Relaxed structures: Fm-3m TiN(100) on I4/mmm WSi2(101)

12 cells of TiN(100) on 8 of WSi2(101), with [011] along [11-1]; the film is strained by +0.5% and +0.0% in the plane and +0.1% along its normal. The learned potential PET-MAD placed the film on the substrate, for up to three pairs of terminations. DFT then relaxed up to 6 Å on each side of the interface, with the rest of the substrate held and the rest of the film rigid, and the same atoms of each slab alone.

The interface (72 N, 64 Si, 72 Ti and 32 W atoms), relaxed in r2SCAN+rVV10:
240
Lattice="-3.2036 8.4275 0 -11.2126 -4.2138 0 0 0 38.4" pbc="T T F"
Si -9.607 -1.161 7.531
Si -6.404 -1.161 7.531
Si -3.2 -1.161 7.531
Si -11.209 3.053 7.531
Si -8.005 3.053 7.531
Si -4.802 3.053 7.531
Si -1.598 3.053 7.531
Si -3.2 7.267 7.531
W -9.608 -3.601 8.476
W -11.21 0.613 8.476
W -8.007 0.613 8.476
W -4.803 0.613 8.476
W -1.599 0.613 8.476
W -9.608 4.827 8.476
W -6.405 4.827 8.476
W -3.201 4.827 8.476
Si -11.21 -1.814 9.372
Si -8.006 -1.814 9.372
Si -12.812 2.4 9.372
Si -9.608 2.4 9.372
Si -6.405 2.4 9.372
Si -3.201 2.4 9.372
Si -8.006 6.613 9.372
Si -4.803 6.614 9.372
Si -9.609 -0.004 10.364
Si -6.405 -0.004 10.364
Si -3.202 -0.004 10.364
Si -11.211 4.21 10.364
Si -8.007 4.21 10.364
Si -4.804 4.21 10.364
Si -1.6 4.21 10.364
Si -3.202 8.424 10.364
W -9.611 -2.421 11.394
W -11.213 1.793 11.394
W -8.009 1.793 11.394
W -4.805 1.793 11.394
W -1.602 1.793 11.394
W -9.611 6.007 11.394
W -6.407 6.007 11.394
W -3.203 6.007 11.394
Si -11.212 -0.623 12.354
Si -8.008 -0.623 12.354
Si -4.805 -0.623 12.354
Si -12.814 3.591 12.354
Si -9.61 3.591 12.354
Si -6.406 3.591 12.354
Si -3.203 3.591 12.354
Si -4.805 7.804 12.354
Si -11.216 -3.024 13.349
Si -9.609 1.189 13.348
Si -6.404 1.188 13.349
Si -11.212 5.401 13.349
Si -12.819 1.188 13.354
Si -3.204 1.19 13.358
Si -8.005 5.401 13.354
Si -4.807 5.403 13.353
W -9.609 -1.222 14.321
W -6.407 -1.223 14.315
W -11.215 2.992 14.314
W -8.001 2.991 14.324
W -4.807 2.996 14.326
W -1.607 2.996 14.323
W -6.406 7.207 14.326
W -3.208 7.21 14.327
Si -11.203 0.584 15.338
Si -8.003 0.578 15.331
Si -4.812 0.579 15.341
Si -1.592 0.593 15.346
Si -12.82 4.789 15.33
Si -9.601 4.792 15.339
Si -3.223 4.792 15.343
Si -6.395 4.803 15.356
Si -11.211 -1.825 16.326
Si -7.979 -1.839 16.326
Si -12.807 2.387 16.323
Si -9.607 2.388 16.317
Si -6.365 2.388 16.347
Si -8.011 6.601 16.329
Si -3.229 2.402 16.356
Si -4.807 6.606 16.354
W -6.399 -0.075 17.243
W -12.786 -0.05 17.229
W -9.588 -0.045 17.243
W -3.177 -0.023 17.232
W -11.192 4.135 17.221
W -7.98 4.183 17.244
W -4.807 4.187 17.299
W -3.189 8.389 17.274
Si -9.589 -2.53 18.077
Si -8.011 1.713 18.066
Si -3.176 5.868 18.147
Si -11.258 1.727 18.309
Si -1.686 1.806 18.295
Si -9.656 5.817 18.34
Si -6.519 6.057 18.268
Si -4.813 1.521 18.366
Ti -12.407 -0.167 20.053
Ti -2.863 0.057 20.08
N -11.538 1.763 20.228
N -2.047 2.07 20.19
N -6.993 6.608 20.223
Ti -5.837 -0.788 20.312
N -4.842 1.093 20.289
Ti -10.72 3.736 20.251
Ti -7.819 4.65 20.323
N -9.801 5.661 20.263
Ti -11.261 -3.004 20.392
Ti -8.619 -1.873 20.377
N -10.542 -1.02 20.436
N -7.687 -0.005 20.425
Ti -9.534 0.867 20.376
Ti -6.845 1.952 20.368
Ti -13.55 2.712 20.4
N -8.812 2.838 20.43
Ti -4.07 3.088 20.372
N -5.951 3.848 20.428
N -12.605 4.558 20.429
N -3.1 4.918 20.395
Ti -5 5.745 20.427
N -4.23 7.72 20.424
N -11.341 -2.976 22.445
N -8.548 -1.913 22.436
N -5.733 -0.859 22.395
N -12.416 -0.168 22.412
N -2.931 0.181 22.383
N -9.608 0.887 22.443
Ti -4.815 1.046 22.411
Ti -11.539 1.757 22.443
N -6.805 1.938 22.438
Ti -2.063 2.106 22.419
N -13.481 2.65 22.442
N -3.996 2.995 22.423
N -10.686 3.706 22.41
N -7.871 4.749 22.414
Ti -9.785 5.63 22.43
Ti -7.004 6.686 22.413
Ti -10.526 -1.017 22.459
Ti -7.664 0.014 22.468
Ti -8.775 2.834 22.455
Ti -5.943 3.868 22.481
Ti -12.587 4.583 22.463
Ti -3.08 4.912 22.453
N -5.062 5.796 22.456
Ti -4.233 7.752 22.475
Ti -11.346 -2.973 24.535
Ti -8.545 -1.915 24.542
Ti -5.737 -0.861 24.514
Ti -2.933 0.181 24.544
Ti -9.611 0.886 24.54
N -4.862 1.061 24.548
Ti -6.801 1.941 24.545
N -2.07 2.118 24.549
Ti -13.486 2.646 24.533
Ti -4.003 2.99 24.52
Ti -10.686 3.707 24.542
Ti -7.872 4.753 24.533
Ti -5.071 5.801 24.532
N -10.485 -1.037 24.579
Ti -12.412 -0.165 24.556
N -7.67 0.013 24.582
N -11.546 1.769 24.56
N -8.747 2.826 24.575
N -5.939 3.872 24.585
N -12.608 4.577 24.581
N -3.126 4.923 24.574
N -9.805 5.631 24.555
N -7.01 6.686 24.55
N -4.211 7.739 24.582
N -11.342 -2.972 26.649
N -8.539 -1.919 26.649
N -5.736 -0.866 26.649
N -12.41 -0.163 26.649
N -2.933 0.188 26.649
N -9.607 0.89 26.649
N -6.804 1.944 26.649
N -13.478 2.646 26.649
N -4.001 2.997 26.649
N -10.675 3.699 26.649
N -7.872 4.753 26.649
N -5.069 5.806 26.649
Ti -10.477 -1.041 26.679
Ti -7.674 0.013 26.679
Ti -4.871 1.066 26.679
Ti -11.545 1.768 26.679
Ti -2.068 2.12 26.679
Ti -8.742 2.822 26.679
Ti -5.939 3.875 26.679
Ti -12.613 4.578 26.679
Ti -3.136 4.929 26.679
Ti -9.81 5.631 26.679
Ti -7.007 6.685 26.679
Ti -4.204 7.738 26.679
Ti -11.345 -2.974 28.758
Ti -8.541 -1.92 28.758
N -10.475 -1.042 28.777
Ti -5.738 -0.867 28.758
Ti -12.412 -0.165 28.758
N -7.672 0.011 28.777
Ti -2.935 0.186 28.758
Ti -9.609 0.889 28.758
N -4.869 1.065 28.777
N -11.543 1.767 28.777
Ti -6.806 1.942 28.758
N -2.066 2.118 28.777
Ti -13.48 2.644 28.758
N -8.74 2.821 28.777
Ti -4.003 2.996 28.758
Ti -10.677 3.698 28.758
N -5.937 3.874 28.777
N -12.611 4.576 28.777
Ti -7.874 4.751 28.758
N -3.134 4.928 28.777
N -9.808 5.63 28.777
Ti -5.071 5.805 28.758
N -7.005 6.683 28.777
N -4.202 7.737 28.777
Ti -10.475 -1.043 30.756
Ti -7.671 0.011 30.756
Ti -4.868 1.064 30.756
Ti -11.542 1.766 30.756
Ti -2.065 2.117 30.756
Ti -8.739 2.82 30.756
Ti -5.936 3.873 30.756
Ti -12.61 4.575 30.756
Ti -3.133 4.927 30.756
Ti -9.807 5.629 30.756
Ti -7.004 6.682 30.756
Ti -4.201 7.736 30.756
N -11.341 -2.972 30.936
N -8.538 -1.918 30.936
N -5.735 -0.865 30.936
N -12.409 -0.163 30.936
N -2.931 0.189 30.936
N -9.606 0.891 30.936
N -6.802 1.944 30.936
N -13.477 2.647 30.936
N -3.999 2.998 30.936
N -10.673 3.7 30.936
N -7.87 4.753 30.936
N -5.067 5.807 30.936

The strained slab of Fm-3m TiN(100) alone (72 N and 72 Ti atoms), relaxed in r2SCAN+rVV10:
144
Lattice="-3.2036 8.4275 0 -11.2126 -4.2138 0 0 0 24" pbc="T T F"
N -10.44 -1 6.682
N -7.637 0.053 6.682
N -4.834 1.107 6.682
N -11.508 1.809 6.682
N -2.031 2.16 6.682
N -8.705 2.862 6.682
N -5.902 3.916 6.682
N -12.576 4.618 6.682
N -3.098 4.969 6.682
N -9.773 5.671 6.682
N -6.969 6.725 6.682
N -4.166 7.778 6.682
Ti -11.308 -2.932 6.852
Ti -8.505 -1.878 6.852
Ti -5.701 -0.825 6.852
Ti -12.376 -0.123 6.852
Ti -2.898 0.229 6.852
Ti -9.572 0.931 6.852
Ti -6.769 1.984 6.852
Ti -13.443 2.687 6.852
Ti -3.966 3.038 6.852
Ti -10.64 3.74 6.852
Ti -7.837 4.794 6.852
Ti -5.034 5.847 6.852
N -11.308 -2.931 8.825
N -8.504 -1.878 8.825
N -5.701 -0.824 8.825
N -12.375 -0.122 8.825
N -2.898 0.229 8.825
N -9.572 0.932 8.825
N -6.769 1.984 8.825
N -13.443 2.687 8.825
N -3.966 3.038 8.825
N -10.64 3.74 8.825
N -7.837 4.794 8.825
N -5.034 5.847 8.825
Ti -10.44 -1 8.86
Ti -7.637 0.053 8.86
Ti -4.833 1.107 8.86
Ti -11.508 1.809 8.86
Ti -2.031 2.16 8.86
Ti -8.704 2.863 8.86
Ti -5.902 3.916 8.86
Ti -12.576 4.618 8.86
Ti -3.098 4.97 8.86
Ti -9.772 5.672 8.86
Ti -6.97 6.725 8.86
Ti -4.166 7.779 8.86
Ti -11.307 -2.931 10.915
Ti -8.504 -1.878 10.915
Ti -5.701 -0.824 10.915
Ti -12.375 -0.122 10.915
Ti -2.898 0.229 10.915
Ti -9.572 0.932 10.914
Ti -6.769 1.985 10.915
Ti -13.443 2.687 10.914
Ti -3.966 3.038 10.915
Ti -10.64 3.741 10.915
Ti -7.837 4.794 10.915
Ti -5.034 5.848 10.915
N -10.439 -1 10.971
N -7.637 0.054 10.971
N -4.833 1.107 10.971
N -11.507 1.81 10.971
N -2.03 2.161 10.971
N -8.704 2.863 10.971
N -5.901 3.916 10.971
N -12.575 4.619 10.971
N -3.098 4.97 10.971
N -9.772 5.672 10.971
N -6.969 6.726 10.971
N -4.166 7.779 10.971
N -11.306 -2.931 13.044
N -8.503 -1.878 13.044
N -5.7 -0.824 13.044
N -12.374 -0.122 13.044
N -2.896 0.229 13.044
N -9.571 0.932 13.044
N -6.768 1.985 13.044
N -13.442 2.687 13.044
N -3.964 3.038 13.044
N -10.639 3.741 13.044
N -7.835 4.794 13.044
N -5.032 5.848 13.044
Ti -10.441 -0.999 13.073
Ti -7.638 0.054 13.073
Ti -4.834 1.107 13.073
Ti -11.509 1.81 13.073
Ti -2.031 2.161 13.073
Ti -8.705 2.863 13.073
Ti -5.902 3.917 13.073
Ti -12.576 4.619 13.073
Ti -3.099 4.97 13.073
Ti -9.773 5.672 13.073
Ti -6.97 6.726 13.073
Ti -4.167 7.779 13.073
Ti -11.308 -2.933 15.152
Ti -8.505 -1.879 15.152
N -10.439 -1.001 15.172
Ti -5.702 -0.826 15.152
Ti -12.376 -0.123 15.152
N -7.636 0.053 15.172
Ti -2.898 0.228 15.152
Ti -9.573 0.93 15.152
N -4.832 1.106 15.172
N -11.507 1.808 15.172
Ti -6.77 1.984 15.152
N -2.029 2.16 15.172
Ti -13.444 2.686 15.152
N -8.703 2.862 15.172
Ti -3.966 3.037 15.152
Ti -10.64 3.739 15.152
N -5.9 3.915 15.172
N -12.574 4.618 15.172
Ti -7.837 4.793 15.152
N -3.097 4.969 15.172
N -9.771 5.671 15.172
Ti -5.034 5.846 15.152
N -6.968 6.724 15.172
N -4.165 7.778 15.172
Ti -10.438 -1.002 17.15
Ti -7.635 0.052 17.15
Ti -4.832 1.105 17.15
Ti -11.506 1.808 17.15
Ti -2.029 2.159 17.15
Ti -8.703 2.861 17.15
Ti -5.9 3.914 17.15
Ti -12.574 4.617 17.15
Ti -3.096 4.968 17.15
Ti -9.771 5.67 17.15
Ti -6.967 6.724 17.15
Ti -4.164 7.777 17.15
N -11.304 -2.93 17.33
N -8.501 -1.877 17.33
N -5.698 -0.824 17.33
N -12.372 -0.121 17.33
N -2.895 0.23 17.33
N -9.569 0.932 17.33
N -6.766 1.986 17.33
N -13.44 2.688 17.33
N -3.963 3.039 17.33
N -10.637 3.741 17.33
N -7.834 4.795 17.33
N -5.031 5.848 17.33
